Relaxed structures from a DFT study of these cases:
- tetrakis(dimethylamido)hafnium adsorbed on a full inhibitor layer of butyltrihydroxysilane (bound by Si(nBu)(OH)3 + H* → SiC4H11O2* + H2O; 2.8 per nm²) on amorphous SiO2 with 4.1 OH per nm²
- the reaction O-H* + Hf(NMe2)4 → O-Hf(NMe2)3* + HNMe2 (Hf(NMe2)4 = tetrakis(dimethylamido)hafnium) at a full inhibitor layer of butyltrihydroxysilane (bound by Si(nBu)(OH)3 + H* → SiC4H11O2* + H2O; 2.8 per nm²) on amorphous SiO2 with 4.1 OH per nm²
- the reaction [C4H10O2Si]H* + Hf(NMe2)4 → [C4H10O2Si]Hf(NMe2)3* + HNMe2 (Hf(NMe2)4 = tetrakis(dimethylamido)hafnium) at a full inhibitor layer of butyltrihydroxysilane (bound by Si(nBu)(OH)3 + H* → SiC4H11O2* + H2O; 2.8 per nm²) on amorphous SiO2 with 4.1 OH per nm²
- tetrakis(dimethylamido)hafnium adsorbed on a full inhibitor layer of butyltrihydroxysilane (bound by Si(nBu)(OH)3 + H* → SiC4H11O2* + H2O; 2.8 per nm²), less one molecule per cell, on amorphous SiO2 with 4.1 OH per nm²
- the reaction O-H* + Hf(NMe2)4 → O-Hf(NMe2)3* + HNMe2 (Hf(NMe2)4 = tetrakis(dimethylamido)hafnium) at a full inhibitor layer of butyltrihydroxysilane (bound by Si(nBu)(OH)3 + H* → SiC4H11O2* + H2O; 2.8 per nm²), less one molecule per cell, on amorphous SiO2 with 4.1 OH per nm²
- the reaction [C4H10O2Si]H* + Hf(NMe2)4 → [C4H10O2Si]Hf(NMe2)3* + HNMe2 (Hf(NMe2)4 = tetrakis(dimethylamido)hafnium) at a full inhibitor layer of butyltrihydroxysilane (bound by Si(nBu)(OH)3 + H* → SiC4H11O2* + H2O; 2.8 per nm²), less one molecule per cell, on amorphous SiO2 with 4.1 OH per nm²

They can include metastable forms and reference structures, such as a clean host or a free molecule. Learned potentials proposed many of the starting structures, and made any amorphous part.

A slab (C24H76HfN4O68Si33), relaxed in r2SCAN+rVV10 with the first 34 atoms held:
206
Lattice="12.0481 0 0 -0.1842 12.0409 0 0 0 30" pbc="T T F"
H 6.495 8.504 6
H 1.397 2.37 6.221
H 5.891 4.253 6.189
H 11.44 11.547 6.236
O 0.269 11.591 6.618
O 0.771 2.226 6.933
O 8.161 3.645 7.092
H 10.633 4.226 7.212
Si 6.606 3.958 7.436
Si 6.571 8.685 7.449
Si 0.771 0.764 7.654
O 7.192 10.182 7.744
H 2.94 4.14 7.884
Si 9.444 3.98 8.027
O 5.941 2.668 8.148
O 7.549 7.546 8.092
O 5.076 8.57 8.086
O 2.237 0.405 8.21
O 6.488 5.182 8.481
O 9.145 0.083 8.704
O 11.695 0.874 8.784
O 9.067 5.368 8.81
O 3.884 10.753 8.875
O 9.703 2.679 8.951
Si 7.654 6.183 8.968
Si 7.948 10.878 9.001
Si 3.326 0.06 9.346
Si 10.2 1.178 9.301
Si 4.285 9.267 9.312
O 8.806 9.659 9.647
O 2.968 8.441 9.835
O 6.863 11.426 10.101
O 5.329 9.28 10.562
O 2.308 11.819 10.685
Si 3.019 4.309 9.334
O 3.016 5.902 9.486
O 4.476 1.164 9.666
Si 5.372 2.516 9.679
O 4.388 3.748 9.988
O 1.804 3.62 10.158
O 7.307 6.461 10.522
Si 2.833 7.032 10.598
O 6.527 2.628 10.847
O 10.315 1.074 10.898
Si 9.196 9.457 11.208
O 1.388 6.808 11.298
O 10.7 9.962 11.398
O 11.716 3.252 11.513
O 4.11 7.051 11.61
Si 1.282 3.342 11.668
Si 7.104 11.482 11.702
O 8.99 7.96 11.753
Si 10.474 2.317 11.921
O 9.055 3.159 11.877
Si 4.951 8.416 11.924
O 7.968 0.848 12.044
Si 7.636 7.085 11.974
Si 1.988 0.329 12.111
Si 7.598 2.41 12.056
O 8.18 10.353 12.101
O 1.971 1.958 12.208
O 0.283 11.885 12.242
O 6.391 7.991 12.522
O 1.607 4.601 12.655
Si 11.489 10.581 12.659
O 5.85 11.342 12.71
Si 1.087 6.149 12.763
O 3.957 9.309 12.835
O 7.909 5.954 13.073
O 0.474 9.426 13.091
O 11.6 6.208 13.311
O 2.687 11.675 13.294
O 10.789 1.778 13.396
O 7.165 2.706 13.597
H 9.29 3.935 13.692
O 10.409 11.134 13.749
O 1.858 7.177 13.771
Si 3.337 10.311 13.942
H 7.878 10.146 14.22
Si 1.122 8.541 14.299
Si 10.411 0.578 14.419
Si 5.952 11.277 14.364
O 9.253 4.321 14.578
Si 8.435 5.744 14.598
O 8.864 0.866 14.78
O 7.133 10.282 14.816
Si 7.509 1.758 14.911
Si 11.194 6.666 14.86
O 2.268 9.526 14.877
O 4.528 10.766 14.916
O 6.284 0.713 14.979
O 9.589 6.841 14.96
H 2.358 1.026 15.065
O 11.885 8.117 15.18
H 4.063 5.202 15.635
O 4.56 6.033 15.625
O 11.389 0.617 15.671
O 1.834 1.57 15.66
O 7.259 5.748 15.666
H 1.928 3.444 15.945
O 11.797 5.604 15.904
O 2.137 4.386 16.045
H 10.052 3.678 16.058
H 6.486 8.544 16.083
O 7.551 2.56 16.297
H 2.892 6.785 16.316
Si 0.66 0.888 16.607
Si 5.913 6.209 16.551
O 1.999 6.868 16.691
H 4.133 8.834 16.66
Si 1.154 5.469 16.782
H 1.744 10.836 16.809
O 10.071 3.162 16.885
C 6.099 7.995 16.945
H 9.561 0.041 17.052
H 10.228 9.81 17.104
H 5.758 10.632 17.429
H 0.127 10.691 17.43
C 0.999 11.355 17.42
H 4.812 0.856 17.507
H 11.531 2.541 17.461
Si 8.624 2.763 17.54
C 4.843 8.69 17.478
H 5.331 3.159 17.6
O 0.292 2.033 17.686
H 6.891 8.031 17.701
H 7.82 11.654 17.706
H 3.034 2.402 17.777
H 7.43 4.608 17.818
O 5.883 5.272 17.847
H 8.707 9.221 17.751
C 9.677 9.636 18.033
C 8.823 11.999 17.987
C 5.152 10.039 18.125
H 4.327 8.059 18.21
H 6.365 1.109 18.326
H 4.22 10.593 18.268
C 5.296 1.297 18.386
O 7.988 4.01 18.382
N 5.021 2.735 18.472
H 3.357 4.009 18.463
H 11.857 4.442 18.547
C 0.635 5.158 18.531
C 3.567 2.947 18.56
H 10.217 8.876 18.601
C 8.924 1.332 18.665
H 8.327 6.531 18.654
H 2.669 0.005 18.836
H 11.374 6.868 18.78
C 9.512 10.927 18.823
H 2.338 9.507 18.885
C 1.533 11.503 18.85
H 9.888 1.556 19.144
H 1.452 4.68 19.081
H 10.493 11.303 19.137
H 0.999 7.199 19.17
H 4.912 0.797 19.274
C 0.214 6.441 19.262
H 1.035 0.077 19.448
H 6.828 9.385 19.353
H 8.187 1.343 19.473
H 3.208 2.604 19.532
C 5.877 9.911 19.459
C 1.728 10.152 19.528
H 0.754 9.656 19.607
C 8.363 6.729 19.727
H 8.946 10.744 19.744
Hf 6.111 4.506 19.856
H 4.595 6.931 19.925
H 8.343 7.822 19.864
H 6.094 10.888 19.898
H 2.922 6.352 20.016
H 9.344 6.384 20.088
H 5.274 9.349 20.177
N 7.272 6.1 20.428
C 3.889 6.372 20.542
C -0.083 6.198 20.739
N 4.404 5.046 20.82
H 11.155 5.466 20.828
H 3.33 10.789 20.841
C 2.366 10.275 20.904
H 10.766 7.988 21.026
H 5.198 1.771 21.143
N 6.869 3.05 21.11
H 0.794 5.733 21.202
H 6.753 0.932 21.28
H 8.707 4.037 21.356
H 2.573 4.154 21.408
H 2.546 9.298 21.356
H 8.8 2.273 21.525
H 3.743 6.944 21.473
C 11.61 7.474 21.491
H 0.407 8.166 21.501
C 6.205 1.85 21.56
H 1.73 10.847 21.584
C 8.176 3.159 21.729
C 3.59 4.35 21.786
C 7.219 6.575 21.799
H 7.079 7.668 21.839
H 4.036 3.392 22.055
H 6.394 6.106 22.34
H 8.149 6.349 22.345
H 11.338 7.266 22.528
H 6.104 1.829 22.657
H 3.478 4.935 22.711
H 8.101 3.246 22.825

A slab (C22H69HfN3O68Si33), relaxed in r2SCAN+rVV10 with the first 34 atoms held:
196
Lattice="12.0481 0 0 -0.1842 12.0409 0 0 0 30" pbc="T T F"
H 6.495 8.504 6
H 1.397 2.37 6.221
H 5.891 4.253 6.189
H 11.44 11.547 6.236
O 0.269 11.591 6.618
O 0.771 2.226 6.933
O 8.161 3.645 7.092
H 10.633 4.226 7.212
Si 6.606 3.958 7.436
Si 6.571 8.685 7.449
Si 0.771 0.764 7.654
O 7.192 10.182 7.744
H 2.94 4.14 7.884
Si 9.444 3.98 8.027
O 5.941 2.668 8.148
O 7.549 7.546 8.092
O 5.076 8.57 8.086
O 2.237 0.405 8.21
O 6.488 5.182 8.481
O 9.145 0.083 8.704
O 11.695 0.874 8.784
O 9.067 5.368 8.81
O 3.884 10.753 8.875
O 9.703 2.679 8.951
Si 7.654 6.183 8.968
Si 7.948 10.878 9.001
Si 3.326 0.06 9.346
Si 10.2 1.178 9.301
Si 4.285 9.267 9.312
O 8.806 9.659 9.647
O 2.968 8.441 9.835
O 6.863 11.426 10.101
O 5.329 9.28 10.562
O 2.308 11.819 10.685
Si 3.021 4.308 9.332
O 3.028 5.901 9.476
O 4.476 1.163 9.665
Si 5.37 2.515 9.676
O 4.387 3.746 9.99
O 1.802 3.619 10.151
O 7.314 6.457 10.526
Si 2.835 7.029 10.588
O 6.528 2.628 10.84
O 10.311 1.073 10.899
Si 9.197 9.462 11.209
O 1.38 6.802 11.266
O 10.698 9.973 11.407
O 11.716 3.246 11.508
O 4.107 7.049 11.606
Si 1.282 3.34 11.662
Si 7.102 11.481 11.703
O 8.992 7.963 11.754
Si 10.472 2.318 11.919
O 9.052 3.16 11.871
Si 4.949 8.412 11.923
O 7.962 0.849 12.045
Si 7.638 7.09 11.975
Si 1.992 0.329 12.115
Si 7.594 2.411 12.051
O 8.182 10.356 12.102
O 1.976 1.96 12.206
O 0.285 11.893 12.25
O 6.39 7.991 12.52
O 1.603 4.605 12.642
Si 1.078 6.153 12.732
Si 11.485 10.594 12.67
O 5.851 11.335 12.713
O 3.959 9.307 12.835
O 7.912 5.971 13.09
O 0.466 9.437 13.106
O 11.589 6.216 13.276
O 2.693 11.67 13.294
O 10.778 1.785 13.397
O 7.155 2.718 13.587
H 9.259 3.914 13.673
O 1.852 7.183 13.732
O 10.407 11.147 13.762
Si 3.341 10.308 13.944
Si 1.124 8.537 14.296
H 7.916 10.205 14.281
Si 10.397 0.593 14.427
Si 5.952 11.281 14.367
O 9.248 4.3 14.56
Si 8.451 5.732 14.601
O 8.847 0.877 14.784
Si 11.225 6.637 14.845
O 7.133 10.29 14.836
Si 7.494 1.775 14.907
O 2.274 9.516 14.876
O 4.535 10.754 14.923
O 6.274 0.724 14.963
O 9.62 6.796 14.996
H 2.363 1.063 15.23
O 11.891 8.097 15.177
H 4.065 5.277 15.326
O 4.609 6.08 15.283
O 11.357 0.655 15.689
O 7.282 5.745 15.695
O 1.794 1.602 15.788
O 11.89 5.557 15.833
H 2.068 3.427 15.928
O 2.268 4.38 15.95
H 10.058 3.692 16.068
H 2.938 6.834 16.127
H 6.376 8.619 16.093
O 7.535 2.598 16.277
Si 5.824 6.23 16.378
O 2.066 6.887 16.549
Si 0.598 0.879 16.678
Si 1.275 5.458 16.681
H 4.071 8.887 16.799
H 1.685 10.823 16.805
O 10.027 3.261 16.939
C 6.024 7.978 16.904
H 9.549 0.176 17.229
H 4.533 2.68 17.182
H 5.117 1.016 17.316
H 0.034 10.64 17.318
C 0.908 11.298 17.411
Si 8.548 2.883 17.54
H 10.008 9.803 17.459
H 11.447 2.505 17.552
H 7.73 4.915 17.642
H 6.851 7.937 17.625
C 4.787 8.595 17.572
O 5.565 5.307 17.657
H 7.701 11.927 17.673
O 0.164 1.948 17.807
H 8.314 9.486 17.791
C 4.637 1.833 17.87
H 5.806 10.466 17.879
C 8.87 0.143 18.084
H 3.621 1.508 18.14
H 4.27 7.854 18.194
O 7.9 4.208 18.285
C 9.265 9.744 18.26
C 0.845 5.145 18.437
C 5.131 9.807 18.439
H 0.305 4.202 18.538
H 11.175 6.473 18.5
H 4.226 10.392 18.633
C 8.81 1.524 18.747
H 2.104 9.303 18.783
H 9.557 8.924 18.92
C 1.355 11.318 18.879
N 5.402 2.213 19.046
H 1.798 5.004 18.959
H 0.627 7.215 19.02
C 9.153 11.066 19.007
H 2.321 11.829 18.968
C 0.046 6.289 19.074
H 9.769 1.737 19.237
Hf 5.665 4.194 19.333
H 0.48 9.442 19.412
C 1.471 9.907 19.444
H 10.124 11.341 19.436
H 6.165 0.298 19.502
H 8.049 1.554 19.529
H 0.652 11.9 19.483
H 6.673 8.82 19.627
C 5.764 9.411 19.768
H 8.46 10.969 19.849
C 5.576 1.108 19.957
H 8.425 5.646 20.114
H 4.61 0.668 20.253
N 3.874 4.547 20.251
H 4.479 6.561 20.313
H 2.733 6.344 20.392
H 5.067 8.808 20.356
H 6.032 10.282 20.369
H 3.135 2.611 20.52
C 11.715 6.011 20.525
H 11.099 5.106 20.564
H 10.068 7.421 20.636
H 1.917 3.871 20.727
C 3.693 5.909 20.712
H 6.089 1.431 20.866
C 2.973 3.622 20.898
C 2.017 9.875 20.864
H 3.012 10.326 20.91
N 6.83 4.579 20.977
C 8.047 5.351 21.092
H 0.574 5.784 21.095
C 10.981 7.171 21.182
H 11.607 8.066 21.205
H 2.099 8.852 21.239
H 1.371 10.432 21.547
H 8.844 4.782 21.595
H 7.888 6.265 21.686
H 3.738 5.981 21.811
H 3.119 3.606 21.992
H 5.425 3.639 22.238
H 10.694 6.937 22.209
C 6.344 4.226 22.298
H 7.088 3.626 22.845
H 6.135 5.115 22.912

A slab (C20H66HfN4O66Si32), relaxed in r2SCAN+rVV10 with the first 34 atoms held:
189
Lattice="12.0481 0 0 -0.1842 12.0409 0 0 0 30" pbc="T T F"
H 6.495 8.504 6
H 1.397 2.37 6.221
H 5.891 4.253 6.189
H 11.44 11.547 6.236
O 0.269 11.591 6.618
O 0.771 2.226 6.933
O 8.161 3.645 7.092
H 10.633 4.226 7.212
Si 6.606 3.958 7.436
Si 6.571 8.685 7.449
Si 0.771 0.764 7.654
O 7.192 10.182 7.744
H 2.94 4.14 7.884
Si 9.444 3.98 8.027
O 5.941 2.668 8.148
O 7.549 7.546 8.092
O 5.076 8.57 8.086
O 2.237 0.405 8.21
O 6.488 5.182 8.481
O 9.145 0.083 8.704
O 11.695 0.874 8.784
O 9.067 5.368 8.81
O 3.884 10.753 8.875
O 9.703 2.679 8.951
Si 7.654 6.183 8.968
Si 7.948 10.878 9.001
Si 3.326 0.06 9.346
Si 10.2 1.178 9.301
Si 4.285 9.267 9.312
O 8.806 9.659 9.647
O 2.968 8.441 9.835
O 6.863 11.426 10.101
O 5.329 9.28 10.562
O 2.308 11.819 10.685
Si 3.016 4.296 9.328
O 3.053 5.893 9.448
O 4.474 1.158 9.656
Si 5.36 2.512 9.664
O 4.377 3.737 9.991
O 1.796 3.613 10.148
O 7.303 6.459 10.515
Si 2.86 7.017 10.556
O 6.521 2.616 10.8
O 10.326 1.097 10.902
O 1.402 6.793 11.219
Si 9.171 9.479 11.226
O 11.713 3.281 11.521
O 10.638 10.041 11.526
O 4.125 7.031 11.593
Si 1.281 3.319 11.662
O 8.997 7.968 11.739
Si 7.079 11.502 11.707
O 9.014 3.185 11.755
Si 10.43 2.381 11.897
Si 4.986 8.391 11.918
Si 7.584 2.451 12.012
Si 7.679 7.046 11.965
Si 1.986 0.291 12.13
O 7.927 0.871 12.077
O 8.132 10.353 12.115
O 1.945 1.924 12.194
O 0.299 11.822 12.359
O 6.416 7.935 12.524
O 1.658 4.596 12.623
Si 1.119 6.139 12.677
O 5.817 11.329 12.706
Si 11.389 10.626 12.829
O 4.007 9.241 12.884
O 8.036 5.881 13.003
O 11.643 6.248 13.198
O 2.711 11.589 13.256
O 10.704 1.856 13.385
O 0.196 9.369 13.377
O 7.075 2.809 13.513
H 4.334 5.855 13.646
O 1.92 7.17 13.676
O 10.355 11.285 13.916
Si 3.34 10.261 13.955
O 5.107 5.467 14.065
Si 1.104 8.437 14.343
H 7.846 10.214 14.289
Si 5.901 11.318 14.359
Si 10.276 0.765 14.485
Si 8.525 5.683 14.538
O 8.728 1.044 14.84
Si 7.346 1.899 14.846
O 9.209 4.215 14.771
Si 11.275 6.404 14.819
O 6.174 0.786 14.899
H 10.188 4.303 14.938
O 9.684 6.781 14.882
O 2.257 9.451 14.869
O 7.098 10.362 14.878
O 4.51 10.747 14.944
H 5.468 8.29 15.144
H 0.577 3.691 15.339
O 1.082 2.842 15.419
O 0.079 7.721 15.381
O 7.258 5.865 15.514
Si 5.625 5.962 15.525
O 11.595 5.042 15.561
O 11.159 1 15.804
H 4.01 7.739 15.941
H 1.479 11.761 15.883
C 5.104 7.671 15.971
O 7.17 2.763 16.193
Si 0.458 1.719 16.395
H 5.099 3.982 16.362
H 9.515 3.807 16.674
O 5.093 4.895 16.677
C 1.675 0.38 16.76
H 2.691 0.774 16.814
H 8.248 11.958 17.018
H 0.071 5.058 17.211
H 1.522 6.852 17.181
H 8.926 9.54 17.212
H 6.715 8.137 17.344
C 5.628 8.262 17.286
H 5.448 9.343 17.276
O 9.415 3.293 17.495
H 2.175 9.792 17.452
H 3.113 3.124 17.64
H 10.972 2.654 17.747
Si 7.828 2.847 17.698
H 2.435 5.42 17.691
O 11.947 2.47 17.79
H 11.277 7.155 17.906
H 0.142 11.188 17.919
H 6.36 4.489 17.995
C 1.634 6.108 17.974
C 1.153 11.606 18.014
C 8.65 0.103 18.074
H 9.703 0.407 18.112
N 0.361 5.376 18.162
H 3.867 1.675 18.318
C 9.154 9.714 18.267
H 10.216 9.966 18.34
C 2.133 10.474 18.308
H 3.887 7.768 18.429
H 3.143 10.891 18.41
O 7.001 3.977 18.519
C 4.974 7.67 18.53
H 6.708 0.92 18.581
C 7.761 1.234 18.602
C 3.465 2.668 18.572
H 10.383 5.781 18.587
C 11.341 6.304 18.591
H 5.176 6.596 18.588
H 8.996 8.774 18.8
H 7.233 10.539 18.783
C 8.287 10.833 18.831
H 1.309 0.239 18.877
H 4.309 3.268 18.947
H 1.903 6.605 18.903
N 2.394 2.573 19.539
H 0.77 9.246 19.465
Hf 0.702 3.678 19.618
H 11.559 6.675 19.595
C 1.753 9.714 19.573
H 7.978 1.422 19.661
C 5.433 8.352 19.811
H 2.474 8.929 19.811
H 5.181 9.416 19.799
H 6.517 8.271 19.929
H 8.513 10.988 19.894
H 3.401 4.921 20.329
H 1.702 10.387 20.434
H 3.045 0.829 20.547
H 10.232 1.016 20.548
H 11.992 0.983 20.645
N 11.16 2.914 20.602
H 9.065 3.197 20.572
H 10.01 4.677 20.642
C 2.812 1.887 20.744
H 4.969 7.908 20.694
C 11.104 1.521 20.991
C 9.974 3.643 20.995
N 1.404 5.018 21.011
H 2.918 6.505 20.957
C 2.797 5.418 21.092
H 3.709 2.35 21.182
H 2.026 1.917 21.506
H 0.676 6.808 21.887
H 11.639 5.411 22.009
C 0.638 5.715 22.022
H 11.04 1.399 22.082
H 9.849 3.669 22.088
H 3.227 5.174 22.076
H 1.028 5.509 23.031

A slab (C20H66HfN4O66Si32), relaxed in r2SCAN+rVV10 with the first 34 atoms held:
189
Lattice="12.0481 0 0 -0.1842 12.0409 0 0 0 30" pbc="T T F"
H 6.495 8.504 6
H 1.397 2.37 6.221
H 5.891 4.253 6.189
H 11.44 11.547 6.236
O 0.269 11.591 6.618
O 0.771 2.226 6.933
O 8.161 3.645 7.092
H 10.633 4.226 7.212
Si 6.606 3.958 7.436
Si 6.571 8.685 7.449
Si 0.771 0.764 7.654
O 7.192 10.182 7.744
H 2.94 4.14 7.884
Si 9.444 3.98 8.027
O 5.941 2.668 8.148
O 7.549 7.546 8.092
O 5.076 8.57 8.086
O 2.237 0.405 8.21
O 6.488 5.182 8.481
O 9.145 0.083 8.704
O 11.695 0.874 8.784
O 9.067 5.368 8.81
O 3.884 10.753 8.875
O 9.703 2.679 8.951
Si 7.654 6.183 8.968
Si 7.948 10.878 9.001
Si 3.326 0.06 9.346
Si 10.2 1.178 9.301
Si 4.285 9.267 9.312
O 8.806 9.659 9.647
O 2.968 8.441 9.835
O 6.863 11.426 10.101
O 5.329 9.28 10.562
O 2.308 11.819 10.685
Si 2.991 4.287 9.334
O 2.962 5.88 9.478
O 4.472 1.166 9.663
Si 5.357 2.523 9.672
O 4.374 3.753 9.983
O 1.794 3.551 10.15
O 7.313 6.452 10.517
Si 2.851 7.024 10.584
O 6.499 2.637 10.85
O 10.314 1.083 10.904
Si 9.234 9.492 11.205
O 1.42 6.815 11.324
O 10.716 10.014 11.497
O 11.728 3.24 11.577
O 4.163 7.015 11.554
Si 1.301 3.284 11.678
O 9.043 7.978 11.69
Si 7.096 11.457 11.705
O 9.02 3.163 11.786
Si 10.436 2.344 11.925
Si 7.679 7.133 11.925
Si 4.971 8.394 11.917
Si 7.588 2.431 12.036
O 7.876 0.851 12.106
O 8.225 10.386 12.103
Si 2.018 0.266 12.15
O 1.964 1.895 12.223
O 0.345 11.768 12.407
O 6.453 8.056 12.459
O 1.721 4.557 12.617
O 5.853 11.19 12.701
Si 1.174 6.089 12.762
O 3.911 9.25 12.791
Si 11.443 10.549 12.838
O 7.994 6.052 13.063
O 2.759 11.6 13.287
O 10.655 1.79 13.409
O 11.728 6.113 13.371
O 0.219 9.27 13.383
O 7.186 2.773 13.6
O 1.984 7.114 13.769
Si 3.341 10.225 13.943
O 10.395 11.194 13.92
Si 5.933 11.184 14.347
H 3.802 6.926 14.418
Si 1.131 8.389 14.401
H 7.928 10.147 14.395
Si 10.306 0.662 14.503
H 8.061 4.119 14.533
O 4.762 7.044 14.453
Si 8.354 6.253 14.64
O 6.159 0.679 14.834
O 8.747 0.888 14.874
Si 7.365 1.731 14.884
O 9.765 6.982 14.885
O 2.266 9.439 14.884
O 7.134 10.281 14.923
O 4.55 10.606 14.931
Si 11.283 6.372 14.966
O 8.434 4.73 15.188
O 0.91 2.928 15.415
O 7.202 7.111 15.374
H 0.364 3.765 15.478
O 0.152 7.684 15.469
O 11.209 0.898 15.806
H 5.662 4.591 15.764
Si 5.647 6.865 15.804
O 11.447 5.091 15.863
H 1.588 11.815 15.88
O 7.205 2.588 16.227
Si 0.46 1.722 16.384
O 5.519 5.318 16.38
H 9.862 3.986 16.549
C 1.739 0.443 16.748
H 2.74 0.866 16.85
H 3.718 2.983 16.839
H 5.431 8.988 16.923
O 9.635 3.289 17.202
C 5.173 7.961 17.206
H 4.08 7.953 17.314
H 7.813 12.026 17.315
H 2.692 4.307 17.356
H 1.929 9.748 17.445
Si 8.047 3.008 17.578
H 6.716 4.791 17.649
H 11.809 5.028 17.558
H 11.008 2.723 17.679
C 3.432 3.578 17.719
H 8.329 9.594 17.659
H 9.612 0.444 17.782
O 11.954 2.4 17.828
H 0.119 11.358 17.92
H 1.703 6.313 17.971
C 1.166 11.684 17.999
H 4.314 4.134 18.052
H 0.209 7.254 18.061
H 9.975 10.036 18.096
C 8.602 0.285 18.178
O 7.34 4.313 18.226
C 2.03 10.458 18.271
H 3.087 10.749 18.291
H 6.927 7.566 18.412
H 4.212 1.131 18.523
C 0.782 6.455 18.54
C 5.838 7.593 18.536
C 8.968 9.886 18.497
N 0.006 5.197 18.56
H 10.131 6.1 18.722
C 8.052 1.591 18.765
N 2.883 2.754 18.776
H 5.544 6.58 18.836
H 1.388 0.303 18.873
H 7.018 1.442 19.1
H 9.01 9.051 19.199
C 8.454 11.159 19.159
C 3.846 1.816 19.303
C 10.781 5.417 19.279
H 5.744 9.58 19.34
H 10.242 4.477 19.404
Hf 1.128 3.39 19.484
H 1.039 6.74 19.558
H 0.585 9.521 19.588
C 1.643 9.798 19.587
H 7.449 10.995 19.561
H 10.85 1.277 19.656
H 8.613 1.874 19.664
H 4.723 2.341 19.711
C 5.487 8.563 19.658
H 4.402 8.558 19.805
H 2.224 8.893 19.778
H 9.085 11.42 20.016
H 3.402 1.216 20.099
H 3.84 4.856 20.151
H 10.987 5.845 20.26
H 1.804 10.479 20.428
C 11.299 1.154 20.64
H 11.599 0.099 20.733
N 0.387 2.037 20.815
H 3.164 6.362 20.799
H 7.274 8.262 20.846
N 1.887 4.666 20.902
C 3.204 5.267 20.936
C 6.189 8.23 20.966
H 5.925 7.225 21.305
H 10.525 1.337 21.401
H 5.921 8.931 21.759
H 3.702 5.09 21.901
H 0.893 6.265 21.899
H 0.098 4.679 22.01
C 1.07 5.179 21.982
C 1.004 1.795 22.108
H 1.343 0.751 22.191
H 1.865 2.447 22.255
H 0.296 1.968 22.932
H 1.55 5.014 22.959
